Relaxed structures: Fm-3m LaS(100) on Pnnm PtGe2(010)

2 cells of LaS(100) on 2 of PtGe2(010), with [010] along [100]; the film is strained by +0.2% and −1.8% in the plane and +0.4% along its normal. The learned potential PET-MAD placed the film on the substrate, for up to three pairs of terminations. DFT then relaxed up to 6 Å on each side of the interface, with the rest of the substrate held and the rest of the film rigid, and the same atoms of each slab alone.

The interface (16 Ge, 8 La, 8 Pt and 8 S atoms), relaxed in r2SCAN+rVV10:
40
Lattice="0 5.7588 0 -5.8771 0 0 0 0 35.84" pbc="T T F"
Ge -5.875 4.778 6.577
Ge -2.936 4.778 6.577
Pt -4.405 2.918 7.447
Pt -1.467 2.918 7.447
Ge -5.87 0.987 8.133
Ge -2.932 0.987 8.133
Ge -4.403 3.84 9.716
Ge -1.464 3.84 9.716
Pt -5.875 0.007 10.47
Pt -2.936 0.007 10.47
Ge -4.404 1.896 11.281
Ge -1.465 1.896 11.281
Ge -5.874 4.805 12.79
Ge -2.936 4.799 12.793
Pt -4.41 2.907 13.569
Pt -1.461 2.907 13.569
Ge -2.936 0.989 14.336
Ge -5.875 0.982 14.364
Ge -4.454 3.845 15.906
Ge -1.418 3.845 15.906
Pt -2.936 5.686 16.637
Pt -5.875 0.087 16.692
Ge -4.34 1.903 17.461
Ge -1.532 1.903 17.461
La -2.936 3.992 19.325
La -5.875 1.177 20.038
S -5.875 4.062 20.335
S -2.936 1.089 20.459
S -5.876 1.163 23.139
La -5.876 4.042 23.224
S -2.937 4.03 23.151
La -2.937 1.151 23.255
La -5.875 1.156 26.165
S -2.94 1.157 26.157
La -2.937 4.036 26.165
S -0.001 4.036 26.157
La -2.941 1.157 28.971
La -0.002 4.037 28.971
S -0.002 1.157 29.224
S -2.94 4.037 29.224

The slab of Pnnm PtGe2(010) alone (16 Ge and 8 Pt atoms), relaxed in r2SCAN+rVV10:
24
Lattice="0 5.7588 0 -5.8771 0 0 0 0 24" pbc="T T F"
Ge -5.875 4.778 6.548
Ge -2.936 4.778 6.548
Pt -4.405 2.918 7.418
Pt -1.467 2.918 7.418
Ge -5.87 0.987 8.104
Ge -2.932 0.987 8.104
Ge -4.403 3.84 9.688
Ge -1.464 3.84 9.688
Pt -5.875 0.007 10.441
Pt -2.936 0.007 10.441
Ge -4.404 1.896 11.252
Ge -1.465 1.896 11.252
Ge -2.94 4.796 12.76
Ge -0.001 4.796 12.76
Pt -4.409 2.895 13.547
Pt -1.471 2.895 13.547
Ge -2.941 0.992 14.303
Ge -0.002 0.992 14.303
Ge -4.411 3.829 15.889
Ge -1.473 3.829 15.889
Pt -2.942 0.013 16.535
Pt -0.004 0.013 16.535
Ge -4.412 1.837 17.391
Ge -1.473 1.837 17.391

The strained slab of Fm-3m LaS(100) alone (8 La and 8 S atoms), relaxed in r2SCAN+rVV10:
16
Lattice="0 5.7588 0 -5.8771 0 0 0 0 22.4" pbc="T T F"
S -2.94 1.181 6.688
S -0.002 4.061 6.688
La -0.002 1.181 6.944
La -2.941 4.061 6.944
La -2.94 1.18 9.725
La -0.001 4.06 9.726
S -0.001 1.18 9.754
S -2.939 4.06 9.754
La -5.876 1.179 12.664
S -2.941 1.179 12.655
La -2.937 4.058 12.664
S -0.002 4.058 12.655
La -2.941 1.179 15.469
La -0.003 4.059 15.469
S -0.002 1.18 15.723
S -2.941 4.059 15.723
